Relaxed crystal structures

BiOS (I4/mmm), relaxed in r2SCAN:
{"group": "I4/mmm", "cell": {"a": 3.929, "c": 14.69}, "sites": [["Bi", "4e", 0, 0, 0.1636], ["O", "4d", 0, 0.5, 0.25], ["S", "4e", 0, 0, 0.4296]]}

BiOS (Cmce), relaxed in r2SCAN:
{"group": "Cmce", "cell": {"a": 13.017, "b": 5.828, "c": 5.8}, "sites": [["Bi", "8d", 0.1592, 0, 0], ["O", "8e", 0.25, 0.2384, 0.25], ["S", "8f", 0, 0.3754, 0.1263]]}

NaBiCl4 (P2/c), relaxed in r2SCAN:
{"group": "P2/c", "cell": {"a": 6.313, "b": 7.785, "c": 6.97, "beta": 92.49}, "sites": [["Na", "2e", 0, 0.1494, 0.25], ["Bi", "2f", 0.5, 0.6613, 0.25], ["Cl", "4g", 0.247, 0.112, 0.5884], ["Cl", "4g", 0.2598, 0.3876, 0.0647]]}
